Relaxed crystal structures

DyAuGe (P63mc), relaxed in r2SCAN:
{"group": "P6_3mc", "cell": {"a": 4.42, "c": 7.346}, "sites": [["Dy", "2a", 0, 0, 0], ["Au", "2b", "1/3", "2/3", 0.2117], ["Ge", "2b", "1/3", "2/3", 0.7919]]}

TbCuGe (P63mc), relaxed in PBEsol:
{"group": "P6_3mc", "cell": {"a": 4.213, "c": 7.172}, "sites": [["Tb", "2a", 0, 0, 0], ["Cu", "2b", "1/3", "2/3", 0.2192], ["Ge", "2b", "1/3", "2/3", 0.7731]]}

DyAgSn (P63mc), relaxed in r2SCAN:
{"group": "P6_3mc", "cell": {"a": 4.694, "c": 7.42}, "sites": [["Dy", "2a", 0, 0, 0], ["Ag", "2b", "1/3", "2/3", 0.1828], ["Sn", "2b", "1/3", "2/3", 0.78]]}
